Relaxed structures: Zr3Pb on amorphous Al2O3

The learned potential PET-MAD made the oxide and the electrode by melting and quenching. DFT then relaxed the atoms toward forces of 0.1 eV/Å.

A periodic stack of oxide and electrode (Al58O87Pb12Zr36), relaxed in r2SCAN:
193
Lattice="10.5 0 0 0 10.5 0 0 0 26.8701" pbc="T T T"
Al 2.318 6.469 0.006
O 8.879 2.64 0.151
O 0.712 6.944 0.413
O 6.354 6.978 0.43
Al 1.486 3.257 0.499
O 8.763 8.603 0.48
O 4.328 10.459 0.475
O 8.947 6.052 0.605
Al 8.373 10.406 0.562
O 3.286 2.772 0.766
Al 4.631 1.575 0.876
Al 4.999 6.094 1.127
O 0.075 4.208 1.154
O 1.747 9.658 1.163
O 0.875 1.721 1.448
Al 7.356 8.047 1.382
O 3.373 6.628 1.518
O 6.891 9.681 1.594
Al 10.357 5.869 1.839
Al 9.17 2.605 1.934
O 8.542 0.91 2.041
O 5.779 1.692 2.185
O 7.756 3.679 2.372
O 5.689 5.298 2.475
Al 6.904 0.398 2.869
Al 1.927 9.679 2.892
Al 7.576 5.4 2.968
O 7.316 7.294 2.981
O 0.964 6.459 3.066
Al 2.635 6.718 3.12
Al 0.915 1.478 3.265
Al 6.413 2.933 3.32
O 9.282 5.671 3.317
O 10.17 2.744 3.43
O 2.629 0.718 3.462
O 0.342 10.241 3.554
O 2.731 8.361 3.803
O 3.302 5.453 4.1
O 6.081 9.738 4.142
O 7.194 1.603 4.245
O 4.948 3.387 4.226
Al 5.094 5.201 4.169
Al 6.568 8.04 4.396
O 6.923 4.784 4.52
Al 10.225 6.281 4.734
O 5.336 6.867 4.9
O 1.32 2.099 5.114
Al 0.047 3.297 5.074
Al 0.031 9.658 5.212
Al 2.589 0.94 5.258
O 0.107 7.913 5.28
O 0.819 4.895 5.365
Al 2.689 8.442 5.646
Al 2.571 5.162 5.721
Al 5.359 10.311 5.687
O 4.254 1.216 5.785
O 1.767 9.947 5.842
O 9.162 0.124 5.869
Al 7.865 1.613 5.885
Al 4.866 2.933 5.938
O 9.022 3.036 5.912
O 7.548 8.283 5.877
Al 7.75 4.317 6
O 8.824 5.774 6.048
O 4.376 8.918 6.162
O 2.961 6.817 6.372
O 6.583 3.001 6.474
O 3.69 4.088 6.476
O 6.715 0.34 6.71
Al 4.806 7.144 6.688
Al 7.869 6.921 6.984
Al 8.132 9.656 7.035
O 6.245 6.17 7.242
O 8.32 6.635 8.657
Zr 6.615 0.614 9.064
Pb 2.706 0.643 9.289
Zr 9.807 0.859 9.251
Zr 6.37 5.891 9.534
Pb 4.858 8.508 9.47
Pb 0.862 8.249 9.556
Zr 2.914 5.945 9.715
Zr 8.265 8.634 9.665
Pb 1.23 3.397 9.869
Zr 9.726 5.699 9.883
Pb 7.833 3.198 9.988
Zr 4.623 3.154 10.2
Zr 0.773 0.382 11.76
Zr 4.515 0.412 11.839
Zr 8.12 0.394 11.821
Zr 2.761 8.314 11.956
Zr 6.323 8.346 12.107
Zr 9.739 8.072 12.246
Zr 4.526 5.529 12.329
Zr 7.847 5.609 12.315
Zr 9.825 2.985 12.419
Zr 1.289 5.647 12.377
Zr 2.805 2.907 12.589
Zr 6.219 2.773 12.656
Zr 2.53 0.105 14.251
Zr 9.548 10.435 14.457
Zr 9.669 5.262 14.618
Zr 4.436 7.801 14.573
Zr 7.808 7.818 14.644
Zr 6.25 0.085 14.67
Pb 1.063 7.905 14.713
Pb 6.289 5.083 14.848
Zr 2.746 5.194 15.036
Zr 0.821 2.634 15.115
Zr 4.435 2.641 15.159
Zr 8.07 2.549 15.257
Zr 0.833 0.054 16.913
Pb 4.13 10.342 17.01
Pb 6.228 7.84 17.223
Zr 8.092 10.389 17.207
Pb 0.645 5.129 17.312
Zr 4.772 4.971 17.428
Zr 8.067 4.954 17.401
Zr 2.546 7.734 17.354
Zr 9.719 7.913 17.385
Pb 2.657 2.711 17.73
Zr 6.09 2.184 17.902
Pb 9.548 2.127 18.6
O 2.27 7.032 19.328
O 4.787 5.403 19.487
O 9.736 7.813 19.562
O 8.056 4.962 19.653
O 5.726 2.432 19.859
Al 6.489 5.647 19.996
Al 0.725 7.105 20.247
Al 3.548 6.299 20.284
O 6.853 7.31 20.344
Al 6.815 0.722 20.375
Al 9.433 4.252 20.518
Al 8.412 8.149 20.683
O 7.508 9.636 20.796
O 0.207 5.484 20.952
Al 5.828 8.624 21.173
O 5.181 10.333 21.188
O 4.264 7.592 21.258
Al 5.878 3.155 21.423
O 6.07 4.928 21.749
O 2.76 5.559 21.682
O 1.276 7.972 21.693
O 7.122 1.888 21.823
O 9.112 3.752 22.153
O 9.039 7.729 22.307
O 4.521 2.492 22.378
Al 1.185 5.159 22.431
Al 4.42 0.621 22.5
Al 2.832 7.267 22.573
O 6.371 7.982 22.745
O 2.704 0.956 23.019
Al 8.268 2.538 23.012
Al 5.797 6.296 22.956
Al 2.907 2.734 23.203
O 1.362 3.532 23.187
Al 0.11 7.829 23.206
O 3.179 8.844 23.541
O 1.299 6.507 23.599
O 4.226 6.526 23.737
Al 7.912 7.861 23.749
O 0.345 9.609 23.711
O 9.573 1.682 23.937
Al 2.014 10.101 23.939
O 5.283 0.625 24.065
O 7.971 9.67 24.181
O 7.038 2.751 24.323
O 6.98 6.292 24.342
Al 5.34 2.333 24.509
Al 0.188 3.021 24.547
O 3.808 3.236 24.617
Al 9.51 10.482 24.552
Al 4.241 7.983 24.717
O 9.469 7.576 24.77
Al 6.462 10.15 25.018
O 9.928 4.423 25.116
O 5.64 8.702 25.331
O 2.119 10.396 25.652
O 1.108 2.289 25.875
Al 6.543 5.79 25.948
O 3.148 7.846 26.116
O 7.265 0.699 26.204
Al 7.3 2.571 26.195
O 9.876 0.082 26.291
O 5.429 2.509 26.34
Al 3.851 3.835 26.293
O 7.381 4.371 26.355
O 4.866 5.269 26.431
Al 9.7 7.388 26.491
O 2.308 4.748 26.551
Al 9.165 4.407 26.661
Al 0.949 0.657 26.844
Al 3.045 9.485 26.86

A periodic stack of oxide and electrode (Al58O87Pb12Zr36), relaxed in r2SCAN:
193
Lattice="10.5 0 0 0 10.5 0 0 0 26.8609" pbc="T T T"
O 7.05 2.426 0.191
O 2.232 1.663 0.314
O 6.692 7.51 0.396
Al 1.995 7.889 0.723
O 2.025 9.716 0.711
Al 8.134 1.129 0.784
Al 0.152 9.869 0.936
O 4.979 3.537 0.986
Al 6.796 4.129 0.981
O 3.929 7.952 0.973
O 0.14 3.079 1.157
Al 1.244 4.568 1.186
O 2.085 6.273 1.486
O 0.339 8.183 1.642
Al 2.263 0.689 1.769
O 10.194 5.294 1.867
O 6.386 5.514 2.122
Al 7.003 7.142 2.139
O 8.493 0.559 2.369
Al 3.956 3.208 2.389
O 7.805 3.624 2.353
Al 9.548 3.716 2.377
O 0.662 0.368 2.49
O 2.448 4.102 2.522
Al 10.274 6.859 2.63
Al 4.251 8.111 2.696
O 3.535 1.475 2.846
O 8.555 7.22 2.985
O 5.973 8.322 2.97
Al 2.463 5.771 3.121
Al 9.773 0.881 3.51
Al 6.714 4.444 3.68
O 3.894 6.613 3.687
O 3.553 9.415 3.676
O 9.845 2.65 3.76
O 4.901 3.83 3.772
O 1.011 6.382 3.892
Al 4.106 0.632 4.356
O 5.909 0.258 4.523
O 8.936 5.085 4.549
Al 6.185 9.035 4.605
O 6.59 6.01 4.67
Al 8.287 6.736 4.787
O 7.239 3.096 4.884
Al 8.977 3.456 5.104
O 9.538 0.193 5.182
Al 4.968 6.427 5.189
O 2.34 3.373 5.34
O 7.638 8.458 5.254
Al 4.028 3.61 5.375
Al 6.485 1.659 5.547
O 9.793 7.526 5.543
Al 3.271 8.873 5.472
Al 0.84 6.725 5.636
O 4.933 8.163 5.577
O 4.729 2.018 5.704
O 3.313 0.066 5.885
Al 9.125 9.107 5.922
O 2.121 7.784 5.961
O 4.515 5.083 6.219
O 9.957 2.762 6.379
Al 1.071 3.586 6.475
O 0.736 5.323 6.652
O 7.486 1.324 6.929
Al 9.336 1.03 7.039
Al 3.913 1 7.366
O 9.149 9.701 7.558
O 1.402 3.391 8.203
Zr 5.245 4.648 8.236
Pb 7.96 6.515 8.663
Zr 6.676 1.816 8.929
Zr 0.626 5.285 8.851
Zr 10.375 2.369 9.35
Zr 5.295 7.747 9.336
Pb 2.309 7.906 9.347
Zr 8.056 9.471 9.45
Zr 3.128 2.907 9.509
Zr 0.467 10.245 9.514
Zr 3.963 10.473 10.07
Zr 8.262 4.117 10.213
Zr 5.576 5.215 10.996
Zr 2.756 5.482 11.147
Zr 10.423 7.098 11.196
Zr 8.983 1.358 11.629
Zr 1.841 1.504 11.711
Zr 5.307 2.379 11.918
Zr 7.352 6.892 11.954
Pb 6.382 10.072 11.988
Zr 0.112 4.159 12.08
Zr 4.328 7.89 12.233
Zr 1.651 9.139 12.363
Zr 9.186 9.245 12.678
Pb 7.719 3.767 13.251
Zr 2.938 3.382 13.679
Zr 1.414 6.182 13.826
Zr 3.986 0.338 13.908
Zr 5.202 5.607 13.982
Zr 0.668 0.857 14.38
Zr 7.787 0.814 14.596
Zr 8.824 6.243 14.571
Zr 6.582 8.331 14.656
Pb 3.447 8.041 15.207
Zr 0.16 8.662 15.223
Zr 5.648 2.881 15.311
Zr 10.215 3.431 15.281
Zr 2.953 4.915 16.204
Pb 2.724 1.972 16.581
Pb 5.642 0.115 16.832
Pb 6.361 6.165 16.901
Pb 9.741 0.507 17.006
Pb 0.028 6.151 17.123
Zr 8.282 8.4 17.374
Zr 2.114 9.651 17.413
Pb 7.956 3.153 17.45
Zr 5.043 3.879 18.153
Pb 3.136 6.847 18.343
Al 3.192 0.772 19.447
O 7.902 8.497 19.544
O 1.864 10.057 19.54
O 4.554 2.051 19.659
O 7.393 0.89 19.861
Al 8.712 2.303 20.199
O 4.702 4.475 20.201
O 9.857 0.927 20.314
O 2.134 2.118 20.317
Al 8.542 10.053 20.343
O 4.505 10.175 20.428
Al 5.756 0.973 20.46
O 9.788 3.764 20.556
Al 3.559 3.172 20.728
Al 7.412 7.214 20.653
Al 0.642 10.322 20.732
O 5.583 7.286 20.824
Al 0.921 3.306 20.983
O 7.327 5.402 21.046
O 10.02 9.004 21.053
Al 5.547 5.547 21.235
O 2.255 4.486 21.253
Al 4.553 8.672 21.352
O 8.222 2.564 21.984
O 5.945 1.467 22.109
Al 8.424 4.342 22.104
O 8.058 10.14 22.086
O 7.972 7.558 22.289
O 1.113 0.07 22.47
O 3.877 3.012 22.501
O 3.141 8.609 22.495
O 0.718 2.809 22.712
Al 3.196 4.622 22.741
Al 9.204 8.814 22.659
Al 7.615 1.146 22.935
O 4.774 5.469 22.864
O 5.511 8.988 22.873
O 9.672 4.988 23.235
Al 1.668 9.111 23.304
Al 0.391 1.299 23.525
Al 5.01 2.015 23.509
Al 6.871 8.137 23.561
O 0.185 8.222 23.621
O 7.323 4.467 23.731
Al 0.534 4.116 23.866
Al 4.11 9.447 23.925
O 9.271 0.824 24.045
O 2.071 5.04 24.013
O 3.934 0.735 24.085
O 6.53 1.122 24.422
Al 5.728 5.086 24.407
O 8.206 8.92 24.404
O 6.479 6.802 24.682
O 2.496 9.482 24.831
O 5.085 3.394 24.88
Al 8.718 4.665 24.868
O 1.33 1.509 24.979
O 10.082 3.537 25.279
Al 0.007 7.639 25.3
O 5.142 9.003 25.406
O 9.259 6.401 25.5
Al 8.943 10.232 25.459
Al 2.827 0.684 25.637
Al 5.993 0.041 25.716
Al 2.568 5.611 25.658
O 4.295 6.062 25.686
Al 7.625 6.695 26.027
O 1.581 7.103 25.963
O 10.096 9.074 26.217
O 7.411 4.941 26.337
Al 5.345 2.542 26.427
Al 5.008 7.547 26.439
O 4.653 0.934 26.491
Al 0.617 2.374 26.45
O 1.876 4.257 26.472
O 7.5 10.335 26.584
O 9.8 0.905 26.844

A periodic stack of oxide and electrode (Al58O87Pb12Zr36), relaxed in r2SCAN:
193
Lattice="10.5 0 0 0 10.5 0 0 0 27.7039" pbc="T T T"
O 8.137 8.263 0.101
O 6.024 0.045 0.354
O 0.506 0.944 0.491
Al 6.301 5.852 0.644
O 5.553 7.42 0.591
O 8.209 2.02 0.664
Al 6.525 8.867 0.733
Al 9.22 7.039 0.778
Al 2.18 1.16 1.175
Al 3.238 6.025 1.231
O 4.761 4.948 1.288
Al 9.733 1.689 1.497
Al 1.691 8.65 1.508
O 7.804 6.22 1.704
O 0.23 7.579 1.706
Al 7.005 0.94 1.776
O 2.844 2.625 1.891
Al 4.538 3.288 2.124
O 5.807 2.153 2.173
O 2.978 7.609 2.231
O 2.025 5.133 2.293
O 2.016 10.25 2.337
O 6.897 9.607 2.366
O 8.725 0.994 2.826
O 0.335 2.409 2.82
Al 0.866 6.324 2.918
O 9.869 5.485 3.215
Al 1.98 3.41 3.306
Al 8.184 6.025 3.387
O 3.982 3.787 3.748
Al 3.329 7.84 4.046
Al 6.752 9.012 4.007
Al 1.978 0.159 4.081
Al 9.831 1.512 4.098
O 7.968 7.596 4.229
O 1.352 7.329 4.284
O 5.245 8.116 4.286
O 2.6 1.751 4.39
O 7.898 4.577 4.373
Al 9.774 4.461 4.748
O 0.353 0.217 4.817
O 1.137 4.289 4.757
O 2.913 9.409 4.865
O 3.676 6.433 5.008
Al 4.186 4.834 5.104
O 6.934 10.254 5.214
O 9.546 2.727 5.312
Al 3.966 2.222 5.404
O 5.799 2.509 5.479
Al 6.896 3.946 5.702
O 5.746 5.298 5.736
O 9.648 5.994 5.794
Al 5.307 7.137 5.839
Al 0.629 7.029 5.871
Al 8.527 7.427 5.942
Al 6.161 0.886 6.238
O 3.321 3.706 6.177
O 10.019 8.419 6.279
O 4.319 0.701 6.418
Al 1.717 4.407 6.484
Al 0.155 10.075 6.522
Al 3.377 9.667 6.634
O 6.921 7.505 6.666
O 1.707 6.16 6.942
O 4.208 8.122 6.926
O 7.911 3.561 7.088
Al 9.501 2.606 7.214
O 9.565 0.746 7.254
O 0.49 3.61 7.44
O 1.731 9.838 7.352
O 6.633 1.22 7.921
Al 6.937 8.079 8.441
Zr 3.155 7.023 8.487
Zr 8.231 0.157 8.902
Pb 4.027 4.25 8.993
Zr 7.282 3.286 9.125
Zr 4.868 1.242 9.271
Zr 0.535 4.402 9.492
Pb 8.658 6.301 9.728
Zr 2.069 9.734 9.709
Pb 5.064 8.959 10.412
Zr 5.84 6.089 10.48
Pb 2.16 2.127 10.757
Zr 9.529 2.179 10.905
Zr 0.442 7.186 11.284
Zr 3.106 6.219 11.495
Zr 5.377 3.286 11.552
Zr 7.027 0.787 11.799
Zr 9.832 10.009 11.792
Zr 8.176 4.457 12.367
Zr 4.241 0.647 12.467
Zr 7.814 8.078 12.46
Zr 0.906 4.335 12.575
Pb 2.088 9.01 12.903
Zr 5.391 5.437 13.516
Zr 1.245 1.286 13.581
Zr 4.954 8.22 13.599
Zr 3.255 3.431 14.115
Pb 9.872 6.316 14.123
Zr 9.034 1.707 14.168
Zr 6.081 2.596 14.532
Zr 2.356 6.55 14.667
Zr 6.815 10.083 14.928
Zr 10.057 9.204 14.958
Zr 7.274 6.923 15.327
Zr 3.523 10.383 15.319
Zr 0.749 4.009 15.633
Zr 8.232 4.105 16.031
Zr 4.659 4.998 16.348
Pb 0.9 0.871 16.57
Zr 4.78 7.97 16.68
Zr 10.032 6.622 17.074
Zr 3.072 2.693 17.255
Pb 1.867 8.454 17.261
Zr 8.782 1.356 17.579
Pb 5.935 2.141 17.555
Pb 7.707 8.865 17.594
Pb 6.865 5.898 18.328
Zr 2.429 5.742 18.459
Pb 0.053 3.962 18.583
O 8.822 0.974 19.634
Al 8.136 9.797 20.159
Al 7.684 2.013 20.547
O 2.687 6.351 20.659
O 9.799 9.143 20.67
O 2.2 9.539 20.78
O 6.506 3.365 20.868
O 6.877 0.406 20.973
O 4.296 1.243 20.952
O 4.805 8.593 21.045
O 0.906 1.479 21.184
Al 3.03 8.083 21.225
Al 0.65 10.131 21.23
O 3.154 3.434 21.284
O 7.607 8.344 21.343
Al 4.904 2.913 21.373
O 9.023 5.889 21.427
Al 2.648 1.644 21.489
O 8.798 3.054 21.527
Al 9.248 7.64 21.521
Al 5.268 10.332 21.463
Al 7.696 4.639 21.72
Al 6.099 7.537 21.707
Al 2.379 4.991 21.823
Al 10.474 2.843 21.993
O 6.349 5.839 22.055
O 0.702 4.497 22.262
O 10.317 7.346 22.972
O 2.757 7.843 22.982
O 0.526 9.912 22.981
O 5.072 2.801 23.146
Al 9.888 5.566 23.109
O 2.696 1.206 23.215
O 5.13 10.384 23.197
O 3.313 5.274 23.331
O 8.122 4.928 23.535
O 5.675 7.693 23.491
O 0.112 2.265 23.68
Al 1.145 8.331 23.819
Al 1.188 0.685 24.038
Al 4.316 1.33 24.033
Al 6.794 6.148 23.985
Al 4.033 6.874 23.997
Al 4.4 4.099 24.182
O 5.318 5.479 24.733
Al 5.317 9.289 24.691
O 10.314 5.061 24.842
O 3.623 2.833 25.116
O 1.7 9.62 25.103
Al 10.489 3.198 25.232
O 1.422 7.119 25.222
O 8.004 6.813 25.26
O 4.044 8.058 25.369
O 4.565 0.3 25.471
O 6.803 9.276 25.537
O 1.042 1.444 25.736
Al 8.731 5.283 25.982
Al 8.255 8.538 25.991
O 8.925 3.398 26.053
O 9.719 9.479 26.053
Al 2.502 8.128 26.225
Al 2.43 2.479 26.302
Al 1.023 5.728 26.291
O 1.364 3.897 26.364
Al 0.66 10.269 26.57
O 5.976 2.463 26.685
Al 5.066 1.042 26.964
Al 7.511 3.065 27.086
O 7.282 4.884 27.204
O 9.921 6.022 27.204
O 2.433 6.461 27.398
O 3.259 1.395 27.468
O 1.826 9.168 27.555

A periodic stack of oxide and electrode (Al58O87Pb12Zr36), relaxed in r2SCAN:
193
Lattice="10.5 0 0 0 10.5 0 0 0 27.6044" pbc="T T T"
O 7.889 10.247 0.166
Al 4.716 4.419 0.466
Al 7.513 6.485 0.479
O 7.872 2.279 0.552
O 5.095 2.656 0.685
O 6.098 5.366 0.91
O 4.236 0.073 1.126
O 3.037 4.568 1.068
O 3.493 7.949 1.215
Al 2.57 9.634 1.283
Al 0.344 1.569 1.416
O 0.618 5.853 1.367
O 6.775 7.86 1.578
Al 6.601 2.484 1.679
Al 1.966 7.061 1.699
Al 8.191 0.201 1.818
O 1.2 2.956 1.928
O 1.756 0.586 1.971
Al 5.069 7.753 2.032
O 8.165 6.032 2.205
O 1.256 8.626 2.173
O 6.643 0.862 2.461
O 9.486 1.288 2.526
Al 1.833 4.5 2.573
O 8.883 9.316 2.627
Al 5.043 0.217 2.679
Al 9.877 5.801 2.673
Al 6.57 5.309 2.789
O 6.352 3.574 3.026
Al 8.03 7.827 3.029
Al 2.284 1.889 3.15
O 2.499 6.144 3.122
O 5.119 6.344 3.093
O 5.108 9.069 3.217
O 3.909 1.121 3.643
O 9.699 7.274 3.576
Al 0.045 8.823 3.6
O 2.817 3.495 3.714
O 0.168 4.63 3.675
Al 9.778 1.242 4.265
Al 3.829 6.128 4.345
O 1.04 1.564 4.468
O 7.245 5.317 4.467
O 7.238 7.842 4.675
Al 5.668 8.628 4.872
O 9.895 10.089 4.9
O 1.161 8.267 4.968
Al 6.279 3.912 5.066
O 8.425 1.898 5.23
O 4.664 4.747 5.203
O 4.137 7.694 5.234
Al 4.379 1.019 5.397
Al 3.165 3.839 5.431
Al 0.397 4.812 5.423
O 5.78 10.308 5.441
O 5.755 2.266 5.566
O 2.099 5.218 5.602
Al 2.704 8.56 5.817
O 2.972 10.289 5.758
Al 7.887 6.243 5.856
Al 1.783 1.099 6.018
O 9.797 6.141 6.003
O 3.163 2.22 6.14
Al 6.951 1.028 6.178
O 10.47 3.419 6.398
Al 0.384 7.488 6.425
Al 8.781 2.987 6.633
O 7.547 4.307 6.56
Al 9.749 10.141 6.708
O 8.132 0.102 7.131
O 1.997 7.684 7.178
O 0.634 0.689 7.262
O 9.939 8.573 7.405
Pb 6.739 7.178 8.466
Zr 0.147 2.656 8.739
Pb 2.755 4.376 8.657
Pb 4.641 9.701 8.691
Zr 4.969 2.308 8.778
Zr 7.612 4.221 8.803
Zr 7.815 1.082 9.033
Zr 2.396 7.317 9.156
Zr 1.713 10.402 9.548
Zr 9.411 8.437 9.575
Pb 10.417 5.633 9.984
Zr 4.997 5.358 10.333
Zr 6.82 9.174 10.902
Zr 2.414 2.479 10.983
Zr 6.61 3.025 11.259
Zr 9.785 0.46 11.376
Zr 4.743 0.636 11.445
Zr 4.007 8.085 11.548
Zr 7.787 6.214 11.611
Zr 9.825 3.287 11.682
Zr 0.881 8.34 11.74
Zr 2.603 5.335 12.364
Zr 2.111 0.325 12.954
Zr 8.741 8.72 13.298
Zr 10.449 5.877 13.382
Zr 7.23 1.145 13.517
Zr 4.266 2.893 13.453
Zr 5.337 6.058 13.465
Zr 5.527 9.284 13.791
Zr 8.155 3.941 13.928
Zr 1.093 3.017 14.14
Zr 2.749 7.843 14.234
Zr 10.072 0.692 14.76
Zr 7.827 6.485 15.391
Zr 2.821 5.087 15.523
Zr 0.066 8.252 15.696
Pb 5.821 4.023 15.929
Zr 7.782 9.871 15.925
Zr 5.087 1.106 16.059
Pb 2.269 10.387 16.177
Pb 10.218 5.166 16.474
Pb 5.191 7.656 16.493
Zr 8.388 2.501 16.698
Pb 1.233 2.681 17.327
Pb 2.241 7.359 17.66
Zr 10.063 0.191 18.096
Pb 8.578 7.987 18.076
Pb 6.965 0.588 18.572
O 9.391 5.657 19.964
O 10.289 0.189 20.366
Al 9.708 7.275 20.477
O 2.685 10.455 20.844
O 0.906 7.893 20.918
Al 1.11 9.687 21.027
Al 8.937 4.439 21.054
O 7.211 4.107 21.242
O 9.957 2.931 21.271
Al 9.272 1.255 21.395
O 4.775 2.502 21.506
Al 3.399 1.347 21.559
O 8.714 8.032 21.649
O 7.562 1.388 21.682
O 2.404 2.806 21.884
O 0.758 5.356 21.88
O 6.024 6.894 21.862
Al 6.459 2.707 22.052
Al 0.897 3.616 22.078
Al 1.841 6.753 22.106
O 3.336 5.473 22.242
O 3.284 7.937 22.33
Al 3.905 3.807 22.467
Al 7.261 8.109 22.536
Al 7.04 5.502 22.568
O 8.808 5.178 22.713
Al 4.506 6.711 22.747
O 1.229 9.879 22.831
O 9.348 0.661 23.131
O 5.665 4.455 23.127
Al 2.958 9.49 23.065
O 3.805 0.54 23.167
O 6.704 9.571 23.2
Al 7.537 0.542 23.54
Al 10.321 5.561 23.586
O 6.33 1.889 23.774
O 0.502 3.838 23.774
O 0.99 6.984 23.779
O 7.342 6.916 23.888
Al 0.194 0.097 24.036
O 3.943 3.186 24.21
Al 4.686 1.576 24.309
O 4.747 6.42 24.538
O 2.914 8.864 24.762
Al 4.978 4.613 24.881
O 0.846 1.474 25.003
Al 1.317 8.007 25.225
Al 0.138 3.097 25.275
O 9.677 5.485 25.258
Al 6.332 6.965 25.303
O 7.87 0.234 25.409
O 0.407 9.554 25.439
O 6.602 5.032 25.697
O 8.924 2.89 25.771
O 4.543 0.735 25.903
Al 8.3 4.586 25.96
O 5.542 8.723 26.013
Al 3.967 9.494 25.997
O 4.041 4.381 26.441
Al 7.229 9.334 26.426
Al 1.212 0.482 26.452
O 0.88 4.107 26.593
O 7.53 7.534 26.609
O 1.148 7.055 26.679
Al 8.505 1.33 26.791
Al 0.042 5.718 26.925
O 2.497 1.988 27.145
O 2.49 9.859 27.093
Al 2.469 3.759 27.157
O 10.31 1.045 27.437
Al 4.099 1.375 27.521
O 8.821 5.365 27.502

A periodic stack of oxide and electrode (Al58O87Pb12Zr36), relaxed in r2SCAN:
193
Lattice="10.5 0 0 0 10.5 0 0 0 27.1253" pbc="T T T"
O 7.438 8.36 0.041
Al 9.745 3.369 0.381
O 1.882 6.022 0.428
O 6.815 5.561 0.644
Al 0.22 6.431 0.594
O 0.962 3.301 1.03
O 4.096 4.736 1.119
O 8.894 1.929 1.238
O 6.123 2.932 1.239
O 9.739 5.056 1.226
O 2.733 9.538 1.291
O 6.47 0.135 1.433
Al 9.858 0.41 1.474
Al 4.706 10.126 1.499
Al 7.159 8.971 1.7
Al 7.216 1.662 1.813
Al 2.782 5.656 1.849
O 0.303 7.769 1.848
O 3.124 2.23 1.999
O 5.381 8.521 1.975
O 0.836 0.972 2.138
Al 4.562 3.259 2.069
O 8.855 9.621 2.244
Al 6.934 5.862 2.375
Al 1.85 8.459 2.381
O 7.716 7.449 2.561
Al 1.485 2.932 2.716
O 3.038 7.207 2.723
Al 2.429 0.637 2.926
Al 9.527 4.735 2.962
Al 9.371 7.948 3.004
O 7.796 4.478 3.1
O 4.214 0.206 3.181
O 2.208 4.682 3.211
Al 4.682 7.597 3.317
O 5.488 6.038 3.372
O 7.282 1.718 3.548
O 10.4 3.374 3.616
O 5.268 3.455 3.685
O 9.704 6.254 3.698
O 1.67 9.593 3.716
O 1.93 1.858 4.197
Al 7.063 3.391 4.322
O 9.839 8.45 4.669
Al 4.88 4.818 4.786
O 4.893 8.631 4.756
Al 4.849 10.445 4.846
O 9.707 0.663 4.938
Al 2.362 5.314 4.949
Al 0.389 9.812 4.956
Al 7.905 1.013 5.074
Al 10.16 2.423 5.118
O 3.872 6.302 5.268
Al 10.026 6.784 5.347
O 8.398 2.73 5.462
O 3.361 3.923 5.489
O 6.439 4.569 5.593
O 1.076 6.147 5.606
O 6.368 0.368 5.659
Al 2.616 2.343 5.765
O 3.596 0.749 5.954
Al 4.639 7.613 6.219
O 0.895 2.706 6.373
O 8.754 6.344 6.438
O 1.214 9.634 6.473
Al 7.219 5.559 6.831
O 5.948 6.819 7.08
O 4.08 8.954 7.242
Al 2.727 10.207 7.206
Zr 5.469 0.256 8.209
Zr 0.793 3.232 8.461
Pb 1.682 6.064 8.535
Zr 0.422 9.143 8.464
Pb 8.131 9.637 8.534
Zr 9.266 6.679 8.581
Pb 3.785 2.811 8.806
Pb 8.282 3.85 8.869
Zr 6.293 7.203 9.176
Zr 3.707 8.52 9.466
Zr 1.889 0.422 9.928
Zr 6.205 2.767 10.524
Zr 9.548 1.574 10.603
Zr 3.872 5.454 10.581
Zr 1.427 7.569 11.126
Zr 6.711 10.208 11.147
Zr 10.103 4.889 11.251
Zr 9.202 8.28 11.292
Zr 4.164 0.641 11.353
Zr 2.017 3.044 11.596
Zr 7.022 5.803 11.669
Zr 4.146 7.954 12.455
Pb 4.753 3.733 12.992
Zr 1.74 0.084 13.107
Zr 9.014 0.088 13.348
Zr 7.721 3.047 13.338
Zr 2.271 5.555 13.5
Zr 6.917 8.539 13.52
Zr 10.484 2.686 13.676
Zr 8.965 6.053 13.74
Zr 5.448 0.752 14.059
Zr 0.616 7.973 14.093
Zr 5.868 6.241 14.786
Zr 2.554 2.732 14.903
Zr 3.273 8.351 15.419
Zr 0.518 0.099 15.794
Zr 5.618 3.225 15.84
Zr 8.761 8.353 15.905
Zr 7.957 1.136 16.02
Zr 0.645 5.402 16.124
Pb 8.276 4.448 16.285
Pb 3.595 5.43 16.512
Pb 5.982 9.108 16.475
Pb 3.562 0.548 16.853
Pb 0.861 8.091 17.342
Pb 0.19 2.54 17.418
Zr 3.038 3.131 18.147
Pb 5.946 2.088 18.515
O 3.616 8.375 19.906
O 2.361 3.882 19.969
O 6.645 9.965 20.44
Al 1.205 2.549 20.476
O 6.932 4.933 20.474
Al 5.106 8.995 20.477
O 6.172 7.537 20.645
O 9.261 8.223 20.67
Al 8.502 4.32 20.787
Al 2.278 5.391 20.834
O 10.276 3.593 20.875
O 1.448 6.935 20.89
O 7.988 2.598 20.985
Al 7.63 8.542 20.961
O 0.285 1.114 21.141
Al 6.869 1.154 21.104
Al 5.724 5.92 21.161
O 3.932 5.739 21.415
Al 2.87 8.19 21.479
Al 10.296 7.201 21.559
Al 9.39 1.933 21.831
O 9.39 5.635 21.768
O 2.474 1.86 21.997
O 1.718 9.347 22.147
O 4.406 9.367 22.063
O 5.504 1.353 22.213
O 8.336 0.536 22.253
Al 1.355 0.519 22.397
O 1.724 4.816 22.497
Al 10.484 4.53 22.724
O 7.459 8.491 22.748
Al 4.038 2.123 22.773
O 5.99 5.902 23.008
O 9.981 2.883 23.234
Al 3.254 5.419 23.194
O 2.875 7.382 23.236
O 4.372 3.798 23.296
O 0.066 7.5 23.386
Al 5.083 10.138 23.478
Al 8.164 9.923 23.606
Al 6.493 7.439 23.742
Al 1.411 8.66 23.789
O 7.366 3.294 23.949
Al 5.955 4.361 23.943
O 0.706 0.027 24.023
O 4.036 0.982 24.247
O 6.63 0.067 24.253
O 9.775 5.095 24.367
O 5.155 8.421 24.355
Al 7.14 1.672 24.713
Al 9.386 6.844 24.653
Al 9.161 3.387 24.772
O 8.987 8.925 24.765
O 3.257 5.704 24.937
O 8.823 1.297 24.952
O 7.502 6.752 25.037
Al 3.73 7.498 24.989
O 2.42 8.729 25.412
Al 10.487 0.825 25.492
O 5.647 4.668 25.676
Al 4.397 1.667 25.872
O 0.132 2.74 25.922
O 6.063 2.181 25.972
O 3.364 3.115 26.235
O 1.686 0.879 26.35
O 8.364 3.702 26.412
Al 4.026 5.083 26.409
O 9.923 7.224 26.375
O 4.725 6.935 26.474
Al 9.016 8.789 26.468
Al 6.519 6.87 26.584
Al 2.648 9.972 26.68
Al 1.771 2.594 26.777
O 4.253 0.235 26.937
Al 6.67 3.836 26.881
O 9.932 10.229 26.935
